Relaxed structures from a DFT study of N on O's site in InGaZnO4 (P2/m); Ga and Zn ordered in rows

They can include metastable forms, forms that only their symmetry keeps from distorting, and reference structures, such as a clean host or a free molecule. Many lattices were held, and may come from another functional. Learned potentials proposed many of the starting structures, and made any amorphous part.

A supercell with the defect (12 Ga, 12 In, 1 N, 47 O and 12 Zn atoms, charge -1), relaxed in r2SCAN:
84
Lattice="1.6403 4.7527 -8.5799 1.5974 -6.6892 -8.6074 -9.9304 5.6838 -0.0275" pbc="T T T"
O -0.129 -0.072 -16.974
O -4.972 2.813 -16.852
O -1.756 0.87 -15.018
O -6.633 3.779 -14.933
Ga -5.017 2.79 -14.714
Zn -0.063 -0.034 -14.62
O -3.37 -0.04 -12.777
O -5.066 2.783 -12.767
O -6.709 5.639 -12.759
O -1.629 2.83 -12.652
O 1.598 -2.869 -12.644
O -0.031 -0.019 -12.635
In -3.352 3.777 -11.728
In -0.064 -1.932 -11.616
In -5.025 0.905 -11.623
In -1.703 0.923 -11.641
In 1.61 0.929 -11.607
In -6.681 3.753 -11.635
O -3.36 1.888 -10.674
O -5.011 4.71 -10.654
O -0.102 -3.862 -10.635
O -1.737 -0.982 -10.607
O -6.661 7.552 -10.635
O -5.026 -1.011 -10.545
O 1.598 -0.979 -10.485
O -6.701 1.858 -10.538
O -0.032 1.88 -10.49
O -1.698 4.745 -10.528
Zn -0.057 -3.838 -8.654
Zn -3.407 1.847 -8.679
Zn -4.987 4.699 -8.67
Zn -6.633 7.576 -8.652
Zn -8.31 -0.994 -8.644
Zn -1.723 -0.964 -8.623
Ga -5.025 -0.943 -8.582
Ga -6.628 1.828 -8.572
Ga -1.692 4.736 -8.584
Ga -3.344 7.582 -8.581
Ga 1.604 -0.98 -8.542
Ga -0.04 1.888 -8.546
O -3.425 -1.983 -8.379
O 1.578 0.91 -8.363
O -6.711 3.737 -8.377
O -0.071 3.776 -8.369
O -0.011 -1.903 -8.26
O -8.287 0.948 -8.27
N -5.03 0.9 -8.255
O -3.278 3.797 -8.253
O -4.937 6.64 -8.267
O -1.652 0.98 -8.248
O -0.039 1.878 -6.412
O -8.355 4.706 -6.44
O -1.696 4.737 -6.411
O -0.013 -3.795 -6.307
O -5.046 -1.087 -6.299
O -1.63 -0.935 -6.327
O -6.764 1.879 -6.314
O -4.924 4.76 -6.316
O -6.582 7.592 -6.322
Zn -4.993 0.923 -6.184
O -3.223 1.947 -6.179
Zn -3.332 -1.948 -6.058
Ga -0.023 -1.915 -6.108
Ga -8.323 0.917 -6.132
Ga -1.651 0.954 -6.111
Zn -6.641 3.79 -6.053
Ga -3.297 3.806 -6.115
Ga -4.959 6.641 -6.114
Zn -0.009 3.81 -6.013
Zn -8.285 6.63 -6.034
O -0.018 -1.917 -4.162
O -1.629 0.919 -4.156
O -3.318 3.837 -4.154
O -4.966 0.941 -4.131
O -6.615 3.81 -4.068
O -8.265 6.643 -4.06
In -6.639 1.866 -3.12
In -3.326 1.887 -3.113
In -1.665 -0.965 -3.018
In -0.006 1.9 -3.018
In -8.284 4.726 -3.049
In -4.973 4.746 -3.036
O -0.018 -0.022 -1.996
O -4.976 2.823 -1.946

A supercell with the defect (12 Ga, 12 In, 1 N, 47 O and 12 Zn atoms, charge -1), relaxed in HSE06:
84
Lattice="1.6403 4.7527 -8.5799 1.5974 -6.6892 -8.6074 -9.9304 5.6838 -0.0275" pbc="T T T"
O -0.136 -0.077 -16.981
O -4.968 2.817 -16.857
O -1.76 0.868 -15.009
O -6.627 3.784 -14.924
Ga -5.014 2.794 -14.705
Zn -0.063 -0.033 -14.611
O -3.371 -0.041 -12.769
O -5.066 2.784 -12.759
O -6.71 5.639 -12.751
O 1.598 -2.869 -12.633
O -0.031 -0.017 -12.622
O -1.631 2.83 -12.638
In -3.352 3.777 -11.726
In -0.064 -1.933 -11.618
In -5.025 0.905 -11.624
In -1.704 0.923 -11.638
In 1.611 0.929 -11.606
In -6.681 3.753 -11.636
O -3.362 1.887 -10.685
O -5.013 4.71 -10.666
O -0.1 -3.862 -10.645
O -5.024 -1.011 -10.555
O -1.737 -0.984 -10.62
O -6.661 7.552 -10.646
O 1.599 -0.979 -10.492
O -6.7 1.858 -10.548
O -0.029 1.881 -10.497
O -1.693 4.744 -10.533
Zn -0.057 -3.838 -8.66
Zn -8.312 -0.994 -8.652
Zn -3.407 1.848 -8.681
Zn -4.988 4.702 -8.677
Zn -6.632 7.578 -8.657
Zn -1.723 -0.965 -8.632
Ga 1.602 -0.984 -8.551
Ga -5.028 -0.944 -8.594
Ga -6.631 1.824 -8.585
Ga -0.043 1.884 -8.556
Ga -1.696 4.734 -8.592
Ga -3.346 7.581 -8.589
O -3.432 -1.988 -8.386
O 1.57 0.904 -8.37
O -6.718 3.731 -8.384
O -0.08 3.77 -8.374
O -0.006 -1.9 -8.265
O -8.282 0.95 -8.276
N -5.039 0.895 -8.264
O -1.646 0.979 -8.256
O -3.275 3.804 -8.259
O -4.932 6.645 -8.272
O -0.044 1.875 -6.406
O -8.359 4.703 -6.434
O -1.701 4.735 -6.402
O -0.005 -3.79 -6.299
O -5.051 -1.09 -6.289
O -1.622 -0.93 -6.317
O -6.769 1.875 -6.303
O -4.916 4.767 -6.306
O -6.574 7.598 -6.315
Zn -4.994 0.922 -6.188
O -3.214 1.954 -6.185
Ga -0.02 -1.912 -6.099
Ga -8.32 0.92 -6.123
Ga -1.649 0.957 -6.103
Ga -3.295 3.808 -6.107
Ga -4.956 6.644 -6.104
Zn -3.334 -1.947 -6.048
Zn -6.642 3.788 -6.046
Zn -0.01 3.809 -6.006
Zn -8.285 6.63 -6.029
O -0.019 -1.917 -4.155
O -4.963 0.942 -4.117
O -1.634 0.921 -4.15
O -6.615 3.809 -4.056
O -3.319 3.831 -4.148
O -8.266 6.643 -4.05
In -6.638 1.865 -3.121
In -3.327 1.887 -3.107
In -8.284 4.726 -3.05
In -1.665 -0.965 -3.02
In -0.007 1.899 -3.02
In -4.972 4.745 -3.038
O -0.019 -0.022 -2.009
O -4.975 2.825 -1.951

A supercell with the defect (12 Ga, 12 In, 1 N, 47 O and 12 Zn atoms, charge -1), relaxed in PBEsol:
84
Lattice="1.6403 4.7527 -8.5799 1.5974 -6.6892 -8.6074 -9.9304 5.6838 -0.0275" pbc="T T T"
O -0.125 -0.071 -16.97
O -4.975 2.813 -16.852
O -1.755 0.871 -15.02
O -6.637 3.778 -14.936
Ga -5.017 2.791 -14.715
Zn -0.064 -0.035 -14.62
O -3.37 -0.041 -12.775
O -5.063 2.786 -12.767
O -6.706 5.639 -12.758
O -1.631 2.831 -12.654
O 1.599 -2.87 -12.645
O -0.031 -0.019 -12.638
In -3.352 3.778 -11.726
In -0.063 -1.933 -11.616
In -5.025 0.905 -11.626
In -1.703 0.923 -11.642
In 1.611 0.93 -11.608
In -6.679 3.753 -11.634
O -3.36 1.888 -10.672
O -5.009 4.712 -10.651
O -0.101 -3.863 -10.633
O -1.735 -0.981 -10.604
O -6.66 7.552 -10.632
O -5.026 -1.009 -10.544
O 1.599 -0.978 -10.487
O -6.697 1.857 -10.537
O -0.033 1.879 -10.492
O -1.699 4.745 -10.529
Zn -0.057 -3.837 -8.654
Zn -3.411 1.845 -8.68
Zn -4.985 4.701 -8.669
Zn -6.633 7.578 -8.651
Zn -8.312 -0.994 -8.646
Zn -1.721 -0.962 -8.623
Ga -5.024 -0.943 -8.578
Ga -6.628 1.828 -8.57
Ga -1.693 4.734 -8.585
Ga -3.343 7.582 -8.581
Ga 1.605 -0.981 -8.544
Ga -0.042 1.886 -8.549
O -3.42 -1.982 -8.379
O 1.58 0.911 -8.361
O -6.707 3.739 -8.376
O -0.07 3.776 -8.369
O -0.011 -1.903 -8.259
O -8.289 0.946 -8.272
O -3.281 3.793 -8.253
O -4.939 6.64 -8.266
N -5.028 0.902 -8.248
O -1.658 0.981 -8.247
O -0.038 1.88 -6.413
O -8.353 4.707 -6.44
O -1.694 4.737 -6.413
O -0.016 -3.796 -6.31
O -5.044 -1.087 -6.308
O -1.633 -0.935 -6.329
O -6.764 1.88 -6.319
O -4.926 4.758 -6.319
O -6.585 7.591 -6.325
Zn -4.995 0.922 -6.185
O -3.227 1.946 -6.173
Zn -3.333 -1.948 -6.056
Ga -0.023 -1.914 -6.106
Ga -8.323 0.918 -6.132
Ga -1.652 0.956 -6.11
Zn -6.643 3.79 -6.051
Ga -3.297 3.805 -6.113
Ga -4.959 6.64 -6.113
Zn -0.01 3.809 -6.011
Zn -8.287 6.629 -6.035
O -0.018 -1.917 -4.161
O -1.629 0.918 -4.154
O -3.318 3.838 -4.152
O -4.968 0.94 -4.137
O -6.614 3.809 -4.069
O -8.266 6.643 -4.063
In -6.638 1.866 -3.118
In -3.326 1.887 -3.116
In -1.665 -0.965 -3.017
In -0.005 1.9 -3.016
In -8.284 4.727 -3.048
In -4.972 4.747 -3.031
O -0.018 -0.022 -1.994
O -4.975 2.821 -1.947

A supercell with the defect (12 Ga, 12 In, 1 N, 47 O and 12 Zn atoms, charge -1), relaxed in RPBE:
84
Lattice="1.6403 4.7527 -8.5799 1.5974 -6.6892 -8.6074 -9.9304 5.6838 -0.0275" pbc="T T T"
O -0.127 -0.071 -16.972
O -4.973 2.812 -16.855
O -1.757 0.87 -15.015
O -6.637 3.777 -14.933
Ga -5.017 2.79 -14.713
Zn -0.064 -0.036 -14.622
O -3.372 -0.039 -12.773
O -5.068 2.78 -12.767
O -6.708 5.638 -12.76
O -1.625 2.829 -12.66
O 1.599 -2.869 -12.645
O -0.03 -0.021 -12.641
In -3.352 3.777 -11.738
In -0.064 -1.933 -11.61
In -5.025 0.904 -11.615
In -1.703 0.922 -11.644
In 1.611 0.93 -11.608
In -6.679 3.752 -11.631
O -3.358 1.893 -10.67
O -5.006 4.711 -10.653
O -0.106 -3.866 -10.63
O -1.737 -0.98 -10.6
O -6.658 7.551 -10.632
O -5.028 -1.013 -10.54
O 1.599 -0.978 -10.486
O -6.7 1.858 -10.532
O -0.035 1.876 -10.492
O -1.705 4.745 -10.532
Zn -0.06 -3.837 -8.652
Zn -3.412 1.845 -8.68
Zn -4.984 4.697 -8.673
Zn -6.633 7.576 -8.651
Zn -8.31 -0.994 -8.642
Zn -1.724 -0.96 -8.62
Ga -5.024 -0.941 -8.577
Ga -6.626 1.826 -8.567
Ga -1.694 4.734 -8.589
Ga -3.345 7.58 -8.586
Ga 1.604 -0.981 -8.544
Ga -0.041 1.887 -8.549
O -3.422 -1.983 -8.38
O 1.58 0.912 -8.365
O -6.706 3.739 -8.377
O -0.068 3.778 -8.377
O -0.013 -1.902 -8.266
O -8.289 0.948 -8.275
N -5.028 0.901 -8.256
O -1.659 0.985 -8.25
O -3.279 3.79 -8.255
O -4.939 6.636 -8.274
O -0.037 1.882 -6.408
O -8.354 4.707 -6.435
O -1.692 4.736 -6.412
O -0.017 -3.795 -6.308
O -5.045 -1.085 -6.293
O -1.632 -0.934 -6.328
O -6.762 1.879 -6.31
O -4.924 4.759 -6.317
O -6.585 7.589 -6.325
Zn -4.992 0.924 -6.189
O -3.229 1.945 -6.164
Zn -3.328 -1.949 -6.063
Ga -0.023 -1.913 -6.103
Ga -8.324 0.918 -6.132
Ga -1.651 0.957 -6.108
Zn -6.639 3.794 -6.057
Ga -3.295 3.807 -6.113
Ga -4.959 6.64 -6.11
Zn -0.008 3.811 -6.01
Zn -8.285 6.63 -6.033
O -0.018 -1.916 -4.16
O -1.625 0.916 -4.155
O -3.316 3.843 -4.153
O -4.968 0.943 -4.145
O -6.614 3.813 -4.074
O -8.264 6.645 -4.062
In -6.639 1.866 -3.125
In -3.327 1.887 -3.121
In -1.666 -0.965 -3.011
In -0.006 1.9 -3.014
In -8.284 4.726 -3.049
In -4.972 4.746 -3.031
O -0.017 -0.022 -1.99
O -4.976 2.819 -1.949
